Relaxed structures from a DFT study of interstitial H in amorphous Ga-Zn oxide (Ga:Zn = 1:1)

They can include metastable forms and reference structures, such as a clean host or a free molecule. Learned potentials proposed many of the starting structures, and made any amorphous part.

A periodic cell (Ga36HO90Zn36, charge +1), relaxed in r2SCAN:
163
Lattice="12.6629 0 0 0 12.6629 0 0 0 12.6629" pbc="T T T"
Zn 4.124 6.513 0.039
O 12.01 12.057 0.015
Ga 1.243 5.209 0.132
Zn 7.685 12.445 0.238
O 6.56 1.491 0.337
O 0.918 7.006 0.266
Ga 0.527 10.666 0.277
O 2.286 11.148 0.346
Zn 2.371 0.435 0.377
O 9.267 0.847 0.41
O 3.553 1.978 0.413
Ga 3.568 9.863 0.457
H 5.781 10.931 0.61
Ga 10.871 0.396 1.13
Ga 12.226 7.913 1.126
O 11.881 1.95 1.23
O 7.948 3.738 1.235
O 0.413 4.173 1.437
O 8.805 6.352 1.379
Ga 6.931 6.36 1.466
Ga 7.705 9.469 1.518
Ga 9.504 4.575 1.594
O 6.996 11.174 1.578
O 0.326 9.514 1.694
O 4.142 6.464 2.019
O 6.499 8.137 2.024
O 1.449 0.62 2.107
Zn 6.831 2.512 2.15
O 3.635 9.229 2.15
Ga 3.799 2.229 2.22
Ga 0.666 2.351 2.409
O 5.133 3.427 2.395
O 11.55 6.915 2.455
O 9.297 9.212 2.48
O 10.474 12.205 2.71
O 4.315 0.51 2.814
Ga 4.822 8.008 2.818
O 2.368 3.038 3.014
O 10.518 4.22 3.028
Zn 12.245 5.167 3.007
Zn 9.755 7.327 2.99
Zn 1.802 9.355 2.977
Ga 4.619 5.025 3.101
O 6.43 5.618 3.104
Zn 6.078 12.234 3.074
Ga 2.615 12.66 3.387
O 7.283 1.155 3.508
Ga 10.126 10.524 3.482
Zn 9.079 0.417 3.843
O 2.496 10.902 3.93
O 12.623 2.487 4.142
O 8.896 6.411 4.385
O 1.369 8.111 4.393
O 5.984 10.945 4.486
Ga 7.536 5.264 4.551
O 4.8 8.258 4.638
O 11.476 9.991 4.603
O 8.857 11.273 4.616
Zn 10.103 3.296 4.68
O 8.075 3.529 4.748
O 3.718 5.266 4.656
Zn 1.645 3.39 4.827
O 0.648 5.217 4.758
Zn 4.247 10.277 4.785
Zn 2.265 6.495 5.021
O 2.286 0.697 5.056
Zn 12.223 1.021 5.208
Ga 6.969 2.105 5.176
Ga 12.444 8.52 5.17
O 10.192 1.335 5.288
O 5.279 2.649 5.458
O 11.205 7.211 5.475
Ga 7.458 10.546 5.551
Zn 1.782 11.528 5.722
O 7.712 8.687 5.769
Zn 3.829 1.441 5.916
Ga 6.116 7.736 5.858
Ga 12.014 5.631 6.007
O 6.556 5.926 6.005
Zn 9.258 7.446 5.954
Zn 4.431 4.296 6.17
O 10.81 4.272 6.249
O 0.068 12.204 6.291
O 7.582 0.868 6.418
O 2.674 3.185 6.468
O 3.207 10.407 6.452
Zn 11.396 10.738 6.474
Ga 9.384 0.618 6.833
O 4.58 0.077 7.011
O 2.549 6.918 6.961
O 12.568 9.15 6.981
Zn 3.298 8.641 7.212
O 7.095 10.999 7.291
O 9.968 11.603 7.32
O 5.344 8.142 7.508
O 9.287 6.5 7.72
Ga 6.282 12.655 7.703
O 8.317 3.787 7.849
Ga 9.872 4.701 7.751
Zn 7.005 5.109 7.791
O 12.357 6.068 7.789
O 5.059 4.523 7.99
Ga 3.697 11.316 8.046
Zn 0.554 0.203 8.068
O 0.298 2.197 8.126
Ga 1.891 3.066 8.102
Ga 12.369 7.879 8.285
Zn 6.475 9.57 8.514
O 9.698 1.294 8.579
Zn 5.157 6.47 8.593
Ga 2.237 6.397 8.665
O 2.337 12.4 8.68
O 6.439 1.419 8.911
Zn 5.14 2.799 8.934
O 3.079 9.624 8.933
O 5.298 11.333 9.034
Zn 8.104 2.319 9.115
O 1.86 4.653 9.106
Zn 11.327 2.22 9.202
Zn 10.221 11.891 9.204
Ga 9.29 7.476 9.275
O 3.158 2.431 9.367
O 10.749 4.275 9.391
O 10.968 8.343 9.407
O 8.025 8.74 9.539
O 12.056 12.42 9.509
Zn 12.601 5.077 9.628
O 6.747 6.089 9.65
O 0.928 7.327 9.625
O 3.685 6.838 9.75
Ga 2.864 0.733 10.096
Ga 3.924 8.65 10.185
O 5.634 9.162 10.452
Zn 3.188 4.015 10.678
O 10.095 10.757 10.732
O 8.176 3.494 10.834
O 9.307 6.412 10.82
Ga 5.538 11.44 10.847
O 5.137 3.377 10.941
Ga 9.652 4.619 10.888
Ga 11.285 9.415 10.942
O 4.438 0.371 11.014
Zn 6.811 7.68 10.986
Zn 8.309 10.124 10.955
Ga 12.419 0.409 11.148
Zn 6.524 4.743 11.052
O 11.466 1.991 11.154
O 7.298 11.729 11.154
O 1.529 0.839 11.336
O 0.39 9.751 11.326
O 0.247 4.417 11.438
Zn 1.369 8.061 11.362
Ga 5.063 1.843 12.023
O 3.294 8.404 11.97
O 2.957 5.095 12.201
O 6.138 6.228 12.438
O 7.972 8.815 12.438
Zn 8.351 2.423 12.469
Ga 11.903 3.228 12.508
Zn 9.373 7.429 12.502
O 11.004 8.377 12.473
O 10.349 4.284 12.586
O 5.029 10.836 12.601

A periodic cell (Ga36HO90Zn36, charge +1), relaxed in HSE06:
163
Lattice="12.6629 0 0 0 12.6629 0 0 0 12.6629" pbc="T T T"
Zn 4.127 6.501 0.044
O 12.018 12.061 0.021
Ga 1.238 5.213 0.132
Zn 7.681 12.452 0.242
O 6.559 1.502 0.331
O 0.916 7.006 0.262
Ga 0.531 10.667 0.275
O 2.289 11.144 0.338
Zn 2.379 0.434 0.38
O 9.276 0.836 0.398
O 3.561 1.981 0.421
Ga 3.567 9.86 0.437
H 5.771 10.922 0.572
Ga 10.872 0.395 1.132
Ga 12.231 7.915 1.121
O 11.885 1.944 1.235
O 7.968 3.718 1.251
O 0.411 4.168 1.43
O 8.801 6.345 1.377
Ga 6.931 6.369 1.464
Ga 7.705 9.471 1.512
Ga 9.507 4.575 1.597
O 6.982 11.166 1.564
O 0.335 9.51 1.684
O 4.16 6.469 2.02
O 6.503 8.14 2.021
O 1.46 0.617 2.108
O 3.638 9.224 2.126
Ga 3.792 2.233 2.226
Zn 6.819 2.517 2.151
Ga 0.665 2.336 2.415
O 5.122 3.429 2.41
O 11.548 6.916 2.441
O 9.29 9.221 2.48
O 10.465 12.203 2.708
O 4.311 0.514 2.804
Ga 4.827 8.019 2.808
O 2.358 3.032 3.01
O 10.513 4.223 3.033
Zn 12.241 5.168 3.001
Zn 9.754 7.33 2.981
Zn 1.809 9.352 2.976
Ga 4.627 5.035 3.104
O 6.439 5.611 3.094
Zn 6.077 12.232 3.071
Ga 2.622 12.653 3.383
O 7.282 1.158 3.512
Ga 10.118 10.527 3.484
Zn 9.075 0.41 3.856
O 2.508 10.9 3.925
O 12.631 2.466 4.143
O 8.89 6.421 4.379
O 1.353 8.112 4.388
Ga 7.536 5.273 4.546
O 5.983 10.962 4.5
O 4.818 8.267 4.624
O 11.466 9.989 4.6
O 8.852 11.267 4.619
Zn 10.085 3.314 4.695
O 3.723 5.275 4.652
Zn 1.634 3.386 4.824
O 8.061 3.538 4.756
O 0.637 5.216 4.763
Zn 4.252 10.275 4.797
O 2.304 0.686 5.047
Zn 2.251 6.491 5.027
Zn 12.196 1.016 5.216
Ga 6.97 2.103 5.176
Ga 12.434 8.523 5.17
O 10.18 1.339 5.297
O 5.281 2.634 5.461
O 11.204 7.212 5.473
Ga 7.453 10.55 5.558
Zn 1.795 11.533 5.716
O 7.706 8.695 5.776
Zn 3.834 1.428 5.921
Ga 6.118 7.74 5.854
Ga 12.009 5.638 6.009
O 6.571 5.939 6
Zn 9.25 7.44 5.958
Zn 4.417 4.275 6.16
O 10.808 4.283 6.257
O 0.079 12.205 6.297
O 7.583 0.871 6.42
O 2.663 3.177 6.468
O 3.213 10.413 6.463
Zn 11.401 10.745 6.469
Ga 9.379 0.618 6.842
O 4.574 0.081 7.042
O 2.534 6.93 6.961
O 12.552 9.144 6.98
Zn 3.307 8.643 7.223
O 7.083 11.002 7.297
O 9.975 11.611 7.322
O 5.34 8.134 7.498
O 9.308 6.503 7.727
Ga 6.28 12.656 7.703
Ga 9.878 4.707 7.761
Zn 7.002 5.093 7.779
O 12.364 6.074 7.784
O 8.329 3.793 7.856
O 5.063 4.515 7.974
Zn 0.558 0.201 8.08
O 0.304 2.194 8.133
Ga 1.887 3.067 8.101
Ga 3.694 11.312 8.062
Ga 12.365 7.879 8.284
Zn 6.473 9.559 8.521
O 9.7 1.296 8.58
Zn 5.147 6.461 8.588
Ga 2.22 6.399 8.654
O 2.34 12.396 8.698
O 6.443 1.419 8.905
Zn 5.133 2.795 8.936
O 3.083 9.621 8.941
Zn 8.109 2.321 9.115
O 1.853 4.654 9.097
O 5.291 11.325 9.051
Zn 11.333 2.211 9.214
Zn 10.228 11.896 9.208
Ga 9.302 7.474 9.279
O 3.151 2.435 9.365
O 10.751 4.28 9.397
O 10.977 8.333 9.418
O 8.041 8.734 9.536
O 12.052 12.446 9.524
Zn 12.601 5.085 9.634
O 6.742 6.072 9.632
O 0.923 7.327 9.619
O 3.67 6.832 9.731
Ga 2.861 0.745 10.098
Ga 3.932 8.637 10.177
O 5.644 9.108 10.424
Zn 3.184 4.033 10.669
O 10.092 10.741 10.722
O 8.187 3.494 10.841
O 9.301 6.405 10.82
Ga 5.542 11.501 10.843
O 5.13 3.387 10.939
Ga 9.659 4.617 10.893
Ga 11.282 9.41 10.947
O 4.44 0.404 11.014
Zn 6.534 4.741 11.048
Zn 6.822 7.657 10.966
Zn 8.301 10.117 10.956
Ga 12.426 0.419 11.162
O 11.486 2.001 11.167
O 7.3 11.731 11.158
O 1.536 0.836 11.341
O 0.381 9.75 11.333
O 0.24 4.428 11.446
Zn 1.367 8.064 11.357
Ga 5.061 1.868 12.03
O 3.295 8.406 11.955
O 2.949 5.097 12.203
O 6.144 6.219 12.441
O 7.979 8.812 12.442
Zn 8.361 2.422 12.479
Ga 11.908 3.236 12.523
Zn 9.376 7.426 12.502
O 11.008 8.371 12.472
O 10.349 4.279 12.59
O 5.029 10.823 12.564

A periodic cell (Ga36O90Zn36), relaxed in r2SCAN:
162
Lattice="12.6629 0 0 0 12.6629 0 0 0 12.6629" pbc="T T T"
Zn 4.141 6.59 0.056
O 12.04 12.085 0.055
Ga 1.277 5.239 0.159
O 0.945 7.033 0.295
Ga 0.58 10.704 0.311
Zn 7.633 12.428 0.272
Zn 2.416 0.469 0.414
O 9.274 0.845 0.422
O 6.566 1.537 0.37
Ga 3.71 9.973 0.414
O 2.33 11.194 0.395
O 3.564 2.036 0.482
Ga 10.87 0.416 1.158
Ga 12.259 7.946 1.157
O 11.898 1.97 1.26
O 7.991 3.74 1.262
O 8.832 6.382 1.402
O 0.44 4.192 1.457
Ga 6.96 6.431 1.493
Ga 7.72 9.562 1.53
Ga 9.527 4.604 1.619
O 0.35 9.548 1.723
O 7.34 11.313 1.809
O 4.195 6.518 2.038
O 1.477 0.64 2.15
O 6.542 8.201 2.055
O 3.668 9.288 2.116
Zn 6.856 2.536 2.183
Ga 3.824 2.267 2.289
Ga 0.683 2.36 2.442
O 5.161 3.465 2.458
O 11.576 6.933 2.472
O 9.336 9.222 2.501
Ga 4.849 8.092 2.812
O 10.516 12.241 2.761
O 4.347 0.545 2.867
Zn 12.266 5.188 3.027
Zn 9.782 7.363 3.017
Zn 1.866 9.388 2.961
O 2.375 3.063 3.061
O 10.54 4.242 3.056
Ga 4.667 5.087 3.128
O 6.48 5.657 3.123
Zn 6.114 12.235 3.057
Ga 2.648 0.013 3.424
Ga 10.13 10.549 3.501
O 7.296 1.196 3.557
Zn 9.069 0.417 3.847
O 2.526 10.921 3.972
O 12.632 2.498 4.174
O 8.945 6.426 4.416
O 1.396 8.144 4.381
O 5.999 11.002 4.537
Ga 7.576 5.289 4.574
O 4.826 8.301 4.64
O 11.495 10.025 4.625
Zn 10.123 3.316 4.712
O 3.755 5.316 4.68
O 8.904 11.296 4.692
O 8.098 3.554 4.796
O 0.667 5.244 4.78
Zn 4.275 10.314 4.837
Zn 1.644 3.406 4.863
Zn 2.287 6.531 5.028
O 2.321 0.715 5.096
Zn 12.212 1.029 5.232
Ga 6.991 2.125 5.219
Ga 12.481 8.563 5.176
O 10.197 1.356 5.318
O 5.301 2.672 5.516
O 11.239 7.255 5.489
Ga 7.473 10.578 5.588
O 7.733 8.713 5.78
Zn 1.808 11.553 5.764
Ga 6.137 7.758 5.859
Zn 3.859 1.456 5.962
Ga 12.035 5.673 6.028
O 6.587 5.95 6.018
Zn 9.286 7.482 5.976
Zn 4.443 4.328 6.195
O 10.835 4.309 6.274
O 0.087 12.227 6.324
O 7.594 0.883 6.467
O 2.686 3.22 6.49
O 3.236 10.448 6.507
Zn 11.4 10.764 6.489
Ga 9.398 0.636 6.865
O 2.528 6.973 6.966
O 12.603 9.189 6.994
O 4.587 0.115 7.099
Zn 3.339 8.668 7.244
O 7.09 11.011 7.335
O 9.995 11.631 7.371
O 5.355 8.153 7.496
O 9.345 6.546 7.745
Ga 6.295 0.007 7.774
Ga 9.898 4.742 7.779
Zn 7.007 5.105 7.801
O 12.381 6.11 7.808
O 8.351 3.814 7.871
O 5.067 4.557 8.015
Zn 0.57 0.223 8.104
O 0.313 2.219 8.147
Ga 1.898 3.1 8.12
Ga 3.715 11.334 8.127
Ga 12.414 7.922 8.304
O 9.722 1.326 8.61
Zn 6.497 9.579 8.567
Ga 2.255 6.428 8.667
Zn 5.22 6.535 8.653
O 2.345 12.42 8.747
O 6.462 1.463 8.947
Zn 5.153 2.831 8.964
O 3.096 9.631 8.975
O 1.862 4.688 9.116
O 5.314 11.358 9.123
Zn 11.35 2.252 9.236
Zn 8.132 2.352 9.15
Ga 9.352 7.52 9.303
Zn 10.234 11.93 9.256
O 3.17 2.484 9.38
O 10.775 4.316 9.422
O 11.026 8.387 9.438
O 8.111 8.794 9.559
O 12.073 12.466 9.554
Zn 12.62 5.136 9.665
O 6.816 6.073 9.652
O 0.954 7.35 9.655
O 3.695 6.824 9.761
Ga 2.869 0.801 10.132
Ga 3.947 8.65 10.224
O 5.694 8.973 10.332
Zn 3.216 4.114 10.668
O 10.118 10.79 10.778
O 8.212 3.52 10.873
Ga 9.679 4.657 10.925
O 9.341 6.455 10.855
Ga 5.551 11.584 10.936
O 4.452 0.504 11.037
O 5.146 3.446 10.968
Zn 6.9 7.664 11.017
Ga 11.318 9.461 10.978
Zn 8.3 10.192 10.978
Zn 6.563 4.77 11.085
O 7.355 11.845 11.114
Ga 12.439 0.448 11.196
O 11.488 2.033 11.188
O 1.544 0.901 11.385
Zn 1.406 8.1 11.395
O 0.426 9.791 11.358
O 0.279 4.45 11.465
O 3.322 8.424 11.997
Ga 5.066 1.936 12.08
O 2.994 5.138 12.235
Zn 8.375 2.417 12.495
Ga 11.933 3.263 12.546
O 6.178 6.26 12.466
Zn 9.403 7.487 12.543
O 11.047 8.405 12.496
O 8.009 8.871 12.463
O 5.16 10.802 12.515
O 10.39 4.334 12.618

A periodic cell (Ga36HO90Zn36, net moment 1 μB), relaxed in r2SCAN:
163
Lattice="12.6629 0 0 0 12.6629 0 0 0 12.6629" pbc="T T T"
Zn 4.113 6.562 0.021
Ga 1.273 5.15 0.126
O 12.008 12.019 0.096
O 0.908 6.959 0.18
Ga 0.595 10.661 0.332
O 6.47 1.573 0.415
Zn 7.78 12.576 0.407
Zn 2.292 0.523 0.456
O 3.454 2.064 0.545
Ga 3.638 9.979 0.459
O 2.318 11.234 0.515
Ga 12.3 7.897 1.108
O 11.923 1.968 1.213
O 8.009 3.7 1.273
Ga 11.13 0.317 1.448
O 8.848 6.368 1.382
O 9.291 0.511 1.536
O 0.448 4.213 1.509
Ga 6.973 6.417 1.491
Ga 7.734 9.59 1.545
Ga 9.55 4.59 1.608
O 7.025 11.262 1.641
O 0.431 9.466 1.713
O 4.211 6.56 2.027
O 6.597 8.194 2.057
O 1.378 0.648 2.187
O 3.772 9.381 2.152
Zn 6.804 2.616 2.261
Ga 3.774 2.277 2.356
Ga 0.669 2.444 2.438
O 5.091 3.511 2.379
O 11.571 6.934 2.437
O 9.376 9.315 2.468
O 4.261 0.519 2.823
Ga 4.902 8.101 2.808
Zn 9.793 7.403 2.991
Zn 1.897 9.339 3.002
O 10.546 4.252 3.056
Ga 4.649 5.118 3.129
Zn 12.276 5.215 3.063
O 6.486 5.63 3.103
Zn 6.02 12.242 3.057
O 11.162 12.166 3.123
O 2.342 3.047 3.159
Ga 2.579 12.647 3.421
O 7.16 1.197 3.537
Zn 8.994 0.454 3.566
Ga 10.226 10.558 3.565
O 2.495 10.889 3.994
O 12.533 2.368 4.138
O 8.913 6.478 4.37
O 1.403 8.061 4.371
O 5.963 11.022 4.541
O 8.843 11.364 4.504
Ga 7.58 5.3 4.579
O 4.855 8.318 4.621
Zn 10.142 3.269 4.687
O 8.076 3.549 4.727
O 3.802 5.339 4.708
O 11.414 9.86 4.74
Zn 11.965 0.642 4.766
O 0.65 5.151 4.839
Zn 4.256 10.287 4.872
Zn 1.483 3.182 4.957
O 2.327 0.674 5.104
Zn 2.276 6.451 5.083
O 10.062 1.303 5.152
Ga 6.959 2.136 5.19
Ga 12.508 8.462 5.212
O 5.242 2.636 5.37
O 11.254 7.163 5.48
Ga 7.487 10.59 5.504
O 7.759 8.739 5.737
Ga 6.158 7.765 5.84
Zn 1.785 11.532 5.787
Zn 3.851 1.433 5.953
O 6.605 5.972 6.019
Zn 9.31 7.484 5.954
Ga 12.013 5.59 6.078
Zn 4.394 4.248 6.189
O 0.035 12.186 6.24
O 10.763 4.265 6.292
O 7.563 0.938 6.478
O 2.638 3.137 6.49
O 3.236 10.465 6.554
Zn 11.45 10.68 6.567
Ga 9.386 0.609 6.752
O 2.517 7.02 6.99
O 12.649 9.127 7.01
O 4.606 0.17 7.175
O 7.141 11.029 7.265
O 9.968 11.597 7.279
O 5.375 8.253 7.439
Zn 3.353 8.69 7.353
Ga 6.351 0 7.723
O 9.357 6.593 7.74
O 8.252 3.842 7.84
Ga 9.798 4.762 7.767
Zn 6.807 5.084 7.828
O 12.29 6.075 7.855
Zn 0.53 0.226 8.013
O 5.058 4.273 7.974
Ga 1.893 3.051 8.142
Ga 3.731 11.387 8.146
O 0.299 2.179 8.226
Ga 12.462 7.871 8.329
O 9.706 1.296 8.512
Zn 6.585 9.587 8.499
Ga 2.344 6.359 8.667
O 2.328 12.45 8.744
Zn 5.296 6.951 8.936
Zn 5.143 2.649 8.981
O 1.739 4.656 9.03
O 6.512 1.298 9.085
Zn 8.115 2.35 9.059
O 3.172 9.701 9.065
O 5.398 11.302 9.127
Zn 11.289 2.237 9.198
Zn 10.231 11.908 9.158
Ga 9.376 7.563 9.292
O 3.157 2.492 9.41
O 10.692 4.285 9.411
O 11.07 8.396 9.453
O 12.086 12.35 9.501
Zn 12.575 5.014 9.618
O 6.896 6.069 9.597
O 1.073 7.38 9.594
O 8.17 8.884 9.554
O 3.754 6.304 9.82
O 5.697 8.549 10.098
Ga 2.767 0.85 10.152
Zn 3.401 4.418 10.492
Ga 4.137 9.288 10.524
O 8.162 3.564 10.816
O 10.144 10.838 10.757
Ga 5.626 11.927 10.838
Ga 9.63 4.693 10.909
O 9.332 6.507 10.867
O 5.164 3.461 10.971
Zn 6.518 4.814 10.998
Ga 11.357 9.496 10.964
Zn 8.343 10.226 11.006
O 4.396 0.622 11.072
Zn 7.022 7.631 11.111
Ga 12.349 0.34 11.162
O 11.348 1.903 11.158
Zn 1.481 8.068 11.329
O 7.362 11.849 11.32
O 1.445 0.832 11.405
O 0.474 9.789 11.362
O 0.24 4.346 11.451
O 4.731 10.578 11.789
O 3.328 8.405 12.026
H 8.896 1.074 12.065
Ga 4.944 2.069 12.159
O 3.007 5.057 12.288
Zn 8.12 2.507 12.435
Ga 11.856 3.175 12.454
O 6.198 6.258 12.463
O 11.061 8.478 12.508
O 8.024 8.89 12.464
O 10.354 4.298 12.583
Zn 9.455 7.513 12.574

A periodic cell (Ga36HO90Zn36, net moment 1 μB), relaxed in HSE06:
163
Lattice="12.6629 0 0 0 12.6629 0 0 0 12.6629" pbc="T T T"
Zn 4.119 6.543 0.027
Ga 1.288 5.18 0.094
O 12.071 12.064 0.061
O 9.345 0.62 0.15
O 0.93 6.982 0.183
Ga 0.601 10.667 0.312
O 6.542 1.554 0.387
Ga 3.627 9.956 0.445
Zn 7.382 12.431 0.429
Zn 2.334 0.508 0.469
O 2.323 11.223 0.507
O 3.54 2.008 0.554
Ga 12.295 7.912 1.078
Ga 10.976 0.368 1.201
O 11.808 1.988 1.28
O 8.221 3.45 1.388
O 0.433 4.151 1.422
O 8.818 6.309 1.389
Ga 6.954 6.41 1.507
Ga 9.595 4.574 1.628
Ga 7.715 9.511 1.581
O 0.399 9.489 1.692
O 7.059 11.198 1.797
O 4.186 6.521 2.037
O 6.544 8.158 2.078
O 3.751 9.357 2.135
O 1.383 0.649 2.19
Zn 6.832 2.58 2.293
Ga 3.795 2.259 2.355
O 5.126 3.47 2.408
O 11.575 6.906 2.373
Ga 0.642 2.397 2.463
O 9.319 9.198 2.512
O 10.382 12.22 2.696
Ga 4.849 8.069 2.812
O 4.273 0.517 2.881
Zn 12.309 5.215 3.018
Zn 9.825 7.306 3.038
Zn 1.873 9.371 2.97
O 2.345 3.06 3.085
O 10.579 4.298 3.096
Ga 4.637 5.083 3.129
O 6.473 5.581 3.097
Zn 6.031 12.237 3.197
Ga 2.574 12.652 3.437
Ga 10.112 10.525 3.502
O 7.272 1.145 3.578
Zn 9.066 0.42 3.939
O 2.501 10.894 3.989
O 12.608 2.519 4.194
O 8.878 6.443 4.409
O 1.377 8.13 4.36
Ga 7.544 5.276 4.588
O 4.803 8.277 4.626
O 11.515 10.063 4.579
O 5.945 10.998 4.638
Zn 10.126 3.334 4.72
O 3.732 5.284 4.685
O 8.867 11.26 4.663
O 8.074 3.535 4.754
O 0.645 5.281 4.806
Zn 1.615 3.47 4.869
Zn 4.229 10.247 4.884
O 2.28 0.661 5.112
Zn 2.295 6.552 5.07
Ga 12.469 8.577 5.148
Ga 6.969 2.127 5.22
Zn 12.266 1.066 5.301
O 10.208 1.356 5.335
O 5.25 2.603 5.367
O 11.195 7.284 5.372
Ga 7.461 10.539 5.589
O 7.687 8.694 5.786
Zn 1.778 11.505 5.781
Ga 6.096 7.722 5.857
Zn 3.816 1.431 5.96
Ga 11.973 5.723 6.014
O 6.54 5.93 6.009
Zn 9.254 7.484 5.973
Zn 4.424 4.239 6.186
O 10.779 4.357 6.278
O 0.079 12.216 6.352
O 7.61 0.931 6.488
O 2.649 3.137 6.467
Zn 11.392 10.771 6.465
O 3.222 10.461 6.571
Ga 9.421 0.66 6.887
O 2.492 7.058 6.978
O 12.575 9.201 6.954
O 4.614 0.167 7.165
O 7.158 11.022 7.332
Zn 3.352 8.698 7.397
O 9.986 11.637 7.354
O 5.345 8.215 7.462
Ga 6.356 12.661 7.711
Ga 9.825 4.8 7.772
Zn 6.844 5.071 7.839
O 12.216 6.198 7.785
O 9.33 6.612 7.756
O 8.3 3.843 7.857
O 5.088 4.28 7.966
Zn 0.573 0.155 8.143
Ga 1.851 3.053 8.097
Ga 3.725 11.388 8.14
O 0.285 2.123 8.158
Ga 12.426 7.965 8.296
Zn 6.566 9.542 8.511
O 9.738 1.319 8.63
Ga 2.28 6.348 8.62
O 2.383 12.475 8.793
O 1.623 4.667 8.905
Zn 5.152 2.663 8.974
Zn 5.26 6.894 8.965
O 6.519 1.303 9.052
Zn 8.123 2.369 9.103
O 3.133 9.706 9.089
O 5.361 11.259 9.102
Zn 11.334 2.319 9.23
Zn 10.261 11.915 9.224
Ga 9.382 7.576 9.308
O 3.135 2.559 9.393
O 10.717 4.329 9.409
O 11.045 8.47 9.448
Zn 12.552 5.164 9.618
O 6.875 6.035 9.618
O 1.005 7.364 9.568
O 8.145 8.861 9.587
O 12.124 12.282 9.591
O 3.675 6.262 9.778
O 5.664 8.507 10.109
Ga 2.823 0.915 10.157
Zn 3.411 4.406 10.48
Ga 4.129 9.29 10.52
O 10.099 10.879 10.846
Ga 5.597 11.904 10.778
O 8.227 3.51 10.869
Ga 9.66 4.693 10.922
O 9.335 6.502 10.867
O 4.444 0.646 11.04
O 5.187 3.448 10.966
Zn 6.571 4.769 11.033
Ga 11.326 9.53 10.986
Zn 8.307 10.195 11.031
Zn 7.013 7.589 11.097
Ga 12.449 0.409 11.164
O 11.466 1.969 11.182
Zn 1.47 8.071 11.295
O 7.323 11.838 11.27
O 1.523 0.895 11.42
O 0.236 4.432 11.426
O 0.451 9.78 11.364
O 4.725 10.58 11.788
H 9.522 0.155 11.979
O 3.321 8.399 12.01
Ga 5.009 2.063 12.152
O 3.019 5.037 12.283
Zn 8.29 2.403 12.454
Ga 11.92 3.251 12.51
O 6.198 6.218 12.482
O 11.034 8.475 12.501
O 7.993 8.861 12.493
O 10.387 4.33 12.596
Zn 9.44 7.485 12.595
